Relaxed structures from a DFT study of an O vacancy near the interface of amorphous Al2O3 on amorphous In3GaZn2O8

They can include metastable forms and reference structures, such as a clean host or a free molecule. Learned potentials proposed many of the starting structures, and made any amorphous part.

A periodic cell (Al104Ga20In60O315Zn40, charge +2), relaxed in HSE06:
539
Lattice="11 11 0 -11 11 0 0 0 26.1985" pbc="T T T"
O 7.525 9.464 0.235
O 0.332 10.108 0.241
O 0.333 21.064 0.204
In -2.748 3.549 0.281
O -3.479 9.485 0.277
In -2.751 14.519 0.433
In 2.562 3.775 0.638
O -5.469 7.171 0.587
O 5.538 7.177 0.636
In 2.569 14.788 0.628
Zn -4.136 11.247 0.738
Zn 6.919 11.223 0.824
Zn -7.391 11.344 0.813
Zn 3.554 11.386 0.774
O -1.721 5.173 0.991
Ga -5.282 5.282 1.015
In 3.47 7.496 1.094
In -1.645 9.112 1.12
O 5.941 14.19 1.084
O -1.755 16.167 1.058
Ga -5.266 16.303 1.063
In -1.619 20.118 1.062
In -7.485 7.533 1.174
O 1.317 7.735 1.161
O -4.994 14.224 1.204
O 1.341 18.738 1.171
O 3.863 5.227 1.436
In 0.11 6.035 1.402
O 3.85 16.239 1.409
In 0.101 17.056 1.411
Zn -0.027 2.553 1.546
Zn 0.02 13.521 1.632
O -1.89 2.326 1.697
O 3.243 9.711 1.745
O -1.852 13.284 1.835
Zn -9.648 9.733 1.948
O -7.696 9.708 1.873
O 3.247 13.085 1.918
Zn 1.314 9.702 1.965
O -7.682 13.073 1.963
O 1.017 4.06 2.267
O 1.022 15.066 2.292
O 0.76 0.885 2.443
O -1.568 7.503 2.438
O 5.814 11.178 2.426
O -5.139 11.263 2.4
O -1.553 18.531 2.413
O 8.799 10.549 2.533
Zn -2.554 5.729 2.643
O 0.832 11.905 2.592
O -4.472 5.59 2.71
O -2.144 10.515 2.652
In 5.337 13.178 2.741
Zn -2.532 16.763 2.735
In -5.641 13.192 2.848
O -4.479 16.675 2.781
O -7.098 7.22 3.233
O 3.916 7.307 3.154
Zn 4.07 5.247 3.414
Ga 10.277 11.175 3.405
Ga -8.785 12.56 3.392
Zn 4.051 16.159 3.415
Zn -2.178 2.786 3.523
Ga -0.649 11.179 3.464
Ga 2.324 12.632 3.511
O -4.785 8.75 3.642
O 0.21 9.5 3.637
In 4.218 9.517 3.58
O 0.219 20.532 3.602
O 0.56 6.57 3.675
Zn -2.196 13.705 3.654
O 0.533 17.564 3.656
In -6.719 9.504 3.794
O -1.6 4.558 4.029
In -3.827 10.572 3.998
O 7.123 13.021 3.972
Ga -0.85 7.743 4.146
In 7.201 10.784 4.137
O -1.617 15.502 4.082
Ga -0.802 18.84 4.116
O 6.107 9.017 4.15
O 4.64 14.483 4.163
In 0.606 4.509 4.33
Zn 2.323 7.136 4.318
O 3.466 11.401 4.299
O -3.877 12.908 4.261
O -6.31 14.564 4.273
In 0.597 15.499 4.323
Zn 2.29 18.12 4.328
O -7.935 11.272 4.394
In -4.622 6.896 4.494
In 6.402 7.02 4.522
O -0.984 1.519 4.592
O 1.717 2.667 4.783
O -1.013 12.408 4.755
O 2.664 5.298 4.862
O 1.632 13.601 4.939
O 2.621 16.283 4.877
O -2.467 18.23 5.006
O -2.515 7.19 5.058
O 2.913 8.751 5.212
O -8.052 8.666 5.323
Zn 1.247 20.621 5.298
Zn 1.157 9.525 5.358
O -5.446 10.7 5.411
O 8.724 10.243 5.582
In 6.175 13.928 5.622
O -4.282 5.055 5.657
In -4.71 14.175 5.675
O -4.169 16.186 5.68
O -0.27 8.223 5.925
O -2.764 10.253 5.944
O -0.156 19.244 5.893
In -2.141 5.042 6.042
O 6.26 11.585 6
In 3.216 3.759 6.056
Zn -7.049 11.602 6.129
Zn 4.222 11.562 6.073
In -2.057 16.19 6.062
O 5.127 7.12 6.213
Zn 0.998 1.611 6.316
O 0.019 4.902 6.313
In 2.927 14.92 6.303
O 0.088 15.922 6.328
O -5.634 7.257 6.381
In 9.002 12.141 6.421
In -2.098 12.211 6.5
Zn 0.96 12.547 6.572
O 4.355 13.45 6.644
O -2.986 3.038 6.729
O -9.723 10.733 6.834
O 1.281 10.67 6.846
O -6.294 13.348 6.796
O -2.905 14.163 6.834
In -2.141 19.537 6.841
In -2.19 8.367 6.926
Zn 0.383 17.697 7.036
Zn 0.331 6.624 7.058
In 3.817 8.346 7.133
In -7.151 8.318 7.23
Zn -5.228 5.594 7.302
In -4.605 10.407 7.309
Zn -5.208 16.729 7.295
O -0.471 2.014 7.425
O 2.12 2.736 7.504
O 4.263 10.349 7.628
O -1.594 17.594 7.628
O -1.708 6.444 7.66
O 1.731 7.82 7.836
O -6.709 10.412 7.757
O 1.886 13.823 7.767
O -0.609 12.469 7.885
O 1.78 18.861 7.923
O 7.175 8.813 8.046
In 6.37 10.812 8.01
O 4.167 4.827 8.095
O 4.072 15.796 8.07
Ga 0.93 9.53 8.212
O -3.353 11.844 8.24
Ga 0.943 20.59 8.194
O -3.753 8.817 8.295
O 8.296 11.622 8.353
In 3.899 13.59 8.727
O -0.872 9.327 8.778
In 7.687 13.836 8.834
O -4.089 16.151 8.793
O -0.794 20.303 8.828
In 0.254 3.144 8.919
O -4.251 4.875 8.893
O 5.876 12.771 8.905
In -7.39 13.875 8.89
In -3.442 14.052 8.935
In 0.291 14.038 9.167
Zn -2.231 16.753 9.238
Zn -2.466 5.688 9.281
O 4.268 8.083 9.256
O -6.647 8.176 9.348
O -1.633 3.912 9.633
In -1.662 11.277 9.605
O -1.584 14.938 9.605
Zn 2.346 7.421 9.769
O 1.744 9.74 9.843
O -9.16 9.92 9.78
Zn 2.316 18.553 9.837
In -7.059 10.218 9.912
In 3.875 10.156 9.884
O -5.452 14.039 9.934
O 1.883 3.823 9.963
In 5.069 5.174 10.02
In 6.595 8.255 9.98
O 3.174 12.124 9.99
In 9.272 11.149 10.104
In 4.846 16.236 10.055
O 5.995 10.256 10.179
O -0.194 1.5 10.313
In -4.376 8.397 10.252
O -7.578 12.323 10.315
Ga -0.769 8.139 10.386
O 1.799 14.792 10.377
O -2.438 18.3 10.436
Ga -0.802 19.183 10.372
O 0.597 6.926 10.528
O -2.444 7.274 10.454
O -0.233 12.446 10.521
O -5.066 10.463 10.565
O 0.568 18.032 10.645
Zn 1.413 11.47 10.728
Zn -9.585 11.599 10.659
O -2.98 12.71 10.687
O 4.578 14.291 10.7
O 7.946 12.709 10.83
Zn -4.869 12.389 10.915
Zn 5.934 12.662 10.914
O 3.343 6.157 11.026
O 3.213 17.321 11.049
O -4.986 6.533 11.166
O 6.078 6.543 11.155
O -1.074 9.593 11.492
O -1.132 20.636 11.535
In 1.609 5.075 11.644
Ga 2.949 13.815 11.569
In -1.724 2.967 11.766
In 1.414 16.357 11.84
In -1.704 13.841 11.86
O 3.684 9.525 12.001
Zn -3.078 6.375 12.146
O -7.327 9.56 12.061
Ga -7.579 13.091 12.076
Zn -3.045 17.37 12.136
O -0.034 3.951 12.29
In -6.544 7.486 12.303
In 4.484 7.489 12.256
O 2.077 12.356 12.33
O -0.169 15.027 12.384
O -3.026 4.499 12.514
O -8.987 11.976 12.463
O -3.035 15.487 12.524
O 3.17 3.791 12.625
O -4.747 8.6 12.589
O 6.213 8.61 12.647
Zn -5.574 10.361 12.749
O 5.309 12.252 12.679
O -5.906 12.402 12.705
Zn 5.473 10.371 12.799
O 2.873 15.14 12.846
Ga -1.069 9.005 13.235
O -1.049 1.44 13.298
Ga -1.103 20.013 13.304
O -0.967 12.456 13.373
O -2.326 7.625 13.462
O -2.329 18.623 13.471
In 2.429 9.415 13.642
Ga 0.722 1.333 13.694
O 0.611 8.338 13.689
In -8.6 9.488 13.695
Ga 0.858 12.449 13.657
O 0.592 19.392 13.721
O 1.099 5.573 13.912
Al 0.026 4.205 14.023
O 3.417 7.5 13.97
O 0.856 16.692 13.972
O 3.401 18.56 14.01
Al -0.051 15.222 14.115
Al -3.476 4.21 14.201
Ga 5.863 13.076 14.198
O -5.321 14.941 14.208
O 5.669 14.919 14.168
Al -3.446 15.222 14.223
Zn 3.798 4.457 14.323
Ga -5.132 13.114 14.263
O -3.325 13.395 14.395
Zn 3.839 15.501 14.368
In -3.865 8.561 14.538
O 7.665 13.434 14.483
In 7.091 8.513 14.563
O -4.727 10.507 14.587
O 1.329 10.928 14.562
O 0.979 2.866 14.666
O 6.334 10.458 14.671
O -9.785 10.902 14.701
O -1.504 4.544 14.817
Al 0.777 7.006 14.841
O -1.589 9.937 14.778
O 9.401 9.954 14.833
O 0.94 13.916 14.753
Al 0.721 18.095 14.933
O -1.586 15.501 14.954
In -1.874 12.084 15.228
In 9.063 12.086 15.217
O -3.706 5.679 15.289
O -3.726 16.703 15.307
O -7.956 9.395 15.741
O 3.047 9.353 15.695
Al -1.998 5.91 15.844
O -0.782 7.207 15.759
Al 3.623 7.609 15.827
O -0.822 18.254 15.836
O 4.035 5.745 15.862
Al -7.371 7.64 15.853
O -5.357 7.693 15.893
O 5.604 7.667 15.917
O -5.81 12.58 15.922
O 5.222 12.581 15.912
O 4.057 16.784 15.904
Al -2.042 16.954 15.919
O 2.997 3.519 16.234
O 1.9 6.848 16.166
Al -1.209 8.918 16.222
Al -4.905 11.063 16.249
O 1.907 17.876 16.188
Al 5.761 5.838 16.347
Al -5.206 5.857 16.346
Al 1.819 10.505 16.262
Al 6.114 11.065 16.286
O 3.004 14.543 16.293
Al -1.257 19.96 16.304
Al 1.198 2.636 16.443
Al -9.206 10.507 16.358
Al 1.216 13.658 16.52
O -0.636 2.084 16.616
O -2.913 8.51 16.567
O 8.051 8.478 16.598
Al 2.357 5.18 16.683
O -3.238 11.432 16.747
O -0.634 13.076 16.683
Al 2.371 16.205 16.702
O 7.789 11.406 16.802
O 0.273 9.696 16.911
O 2.032 12.137 16.863
O -8.98 12.16 16.918
O 0.647 4.278 17.047
Al -6.493 13.882 16.973
Al 4.535 13.881 16.952
O 0.249 20.696 16.997
O 0.63 15.328 17.052
O -5.275 15.174 17.192
O 5.752 15.183 17.184
Al -1.22 3.541 17.448
O -2.108 5.106 17.416
O -5.522 9.846 17.357
O 5.473 9.839 17.379
Al -1.24 14.575 17.418
Al -4.443 8.287 17.452
Al 6.516 8.266 17.47
O -2.13 16.147 17.489
O 3.831 7.74 17.841
O -2.98 13.884 17.834
O -4.356 6.421 17.916
O -7.167 7.761 17.852
O 8.039 13.866 17.868
O -4.394 17.399 17.936
Al -3.721 4.457 18.076
Al -3.752 15.464 18.096
O -8.436 10.266 18.229
O 2.571 10.25 18.186
Al -6.924 9.414 18.337
Al 4.066 9.393 18.329
Al -3.121 12.224 18.33
O 2.533 5.299 18.434
Al 7.894 12.213 18.367
O 4.191 13.034 18.438
O -6.818 13.057 18.469
O 2.526 16.324 18.454
Al 0.807 9.614 18.651
Al 2.518 12.13 18.691
Al -8.48 12.156 18.742
Al 0.801 20.618 18.727
O 1.408 13.583 18.781
O 1.404 2.574 18.887
Al 2.691 6.959 18.936
Al 2.698 17.98 18.959
Al 1.105 4.37 19.103
O 1.305 7.992 19.131
Al 1.079 15.388 19.072
O -0.829 3.492 19.228
O 6.784 8.541 19.231
O -4.198 8.563 19.215
O -4.564 11.615 19.164
O 6.444 11.597 19.18
O -0.824 14.5 19.197
O 1.312 19.003 19.194
O -0.855 9.101 19.284
O -1.69 11.879 19.327
O -0.866 20.095 19.334
O 9.312 11.889 19.388
O 0.02 5.741 19.474
O 0.778 11.215 19.534
Al -0.134 12.854 19.516
O 0.004 16.761 19.455
Al -0.129 1.858 19.605
O -10.244 11.207 19.615
Al -3.803 6.829 19.658
Al -3.817 17.811 19.674
O -3.516 4.772 19.837
Al -0.348 7.445 19.904
Al 5.043 12.55 19.945
O -3.527 15.763 19.854
Al -0.364 18.44 19.935
Al -1.587 5.052 20.007
O -2.091 6.82 20.013
Al -5.945 12.566 19.979
Al -1.596 16.051 19.971
O -2.109 17.818 20.038
O -6.494 9.389 20.134
O 4.502 9.38 20.128
Al -4.651 10.011 20.285
Al 6.352 9.996 20.287
Al -1.547 10.364 20.252
Al 9.465 10.368 20.3
O -7.664 11.901 20.409
O 3.335 11.884 20.378
O 3.41 6.796 20.533
O 3.417 17.803 20.558
O 1.837 4.33 20.907
O -5.082 6.427 20.851
O 5.902 6.408 20.862
O 5.878 13.869 20.931
O 1.807 15.333 20.897
O -5.113 13.864 20.975
O -3.057 10.242 21.056
O 7.943 10.209 21.077
O 0.425 12.914 21.25
O 0.412 1.913 21.34
Al -6.193 7.793 21.309
Al 4.792 7.787 21.273
Al -4.896 15.663 21.325
Al 6.097 15.678 21.297
Al 0.926 11.204 21.435
O -5.457 11.398 21.398
O 5.54 11.391 21.398
O 2.047 9.844 21.549
Al -7.234 10.508 21.493
Al 3.761 10.493 21.475
Al -10.081 11.198 21.518
Al 2.923 5.527 21.648
O 0.142 7.45 21.61
O -8.95 9.843 21.58
O -1.198 15.658 21.65
Al 2.915 16.514 21.637
O 0.126 18.43 21.646
O -1.237 4.662 21.698
O -0.619 10.439 21.727
O 10.372 10.423 21.79
O 6.131 8.8 21.95
O -4.856 8.829 21.955
Al 1.371 3.121 22.101
Al 1.339 14.11 22.075
O 4.335 4.6 22.225
O 4.336 15.59 22.196
Al -4.523 12.714 22.311
Al 6.426 12.734 22.251
Al 1.663 8.18 22.393
Al 1.682 19.156 22.404
Al 0.089 16.76 22.535
Al 0.103 5.797 22.554
O -7.401 8.289 22.596
O 3.601 8.29 22.572
Al 7.534 9.526 22.645
Al -3.473 9.619 22.65
O 8.107 13.202 22.708
O -2.862 13.319 22.7
O -3.858 4.824 22.812
O 1.885 6.349 22.804
O -3.852 15.875 22.838
O 1.868 17.305 22.812
Al -2.276 3.956 22.937
O -8.262 13.422 23.036
O 2.732 13.42 22.983
Al -2.217 15.109 22.988
O 0.652 4.099 23.317
O -7.061 10.937 23.31
O 3.934 10.918 23.29
O 0.607 15.041 23.334
Al -0.571 10.056 23.43
O 0.966 11.437 23.429
O -2.052 8.965 23.479
O -10.016 11.408 23.493
Al -6.887 14.419 23.529
Al 4.106 14.409 23.496
O -2.05 19.86 23.477
Al -0.575 20.963 23.469
O 7.014 11.002 23.619
O -4 11.122 23.57
O -5.439 13.413 23.702
O 5.54 13.371 23.669
O -1.191 16.869 23.804
O -1.034 6.03 23.861
O 0.701 8.838 23.871
Al -8.383 11.876 23.926
Al 2.601 11.87 23.863
O 0.724 19.781 23.881
O -5.989 6.474 24.04
O 4.954 6.429 24.126
Al -4.451 5.786 24.212
Al -6.88 7.921 24.228
Al 4.078 7.891 24.204
Al 8.345 12.24 24.223
Al -5.622 10.828 24.336
Al 5.351 10.77 24.345
Al -2.494 12.531 24.267
Al -4.499 16.752 24.251
Al -1.754 7.458 24.433
Al -1.783 18.356 24.445
O -1.702 3.506 24.574
O 9.771 11.268 24.589
O -1.202 11.358 24.582
O -1.707 14.376 24.62
O -3.457 7.145 24.825
O -5.635 9.126 24.812
O 5.326 9.074 24.811
Al 0.019 3.947 24.926
O -3.485 18.095 24.859
Al 0.026 14.867 24.963
O -7.006 14.411 25.319
O 3.975 14.393 25.274
Al 0.481 0.637 25.372
O 2.768 8.066 25.356
Al 0.487 11.637 25.38
O 2.817 19.077 25.392
O 2.301 11.671 25.545
O -4.419 4.653 25.569
Al 0.968 8.445 25.634
O -8.688 11.674 25.613
O 7.414 12.766 25.631
Al 5.631 13.547 25.574
Al -5.332 13.624 25.605
O -4.445 15.6 25.601
Al 1.009 19.411 25.642
O -3.565 12.814 25.674
O 0.368 2.378 25.809
Al -4.483 8.22 25.814
Al 6.498 8.204 25.815
O 5.136 11.742 25.817
O -5.847 11.787 25.824
O -0.762 18.761 25.823
O -0.793 7.857 25.852
O 0.376 13.352 25.89
O 1.034 4.966 25.965
O 0.99 15.948 25.973
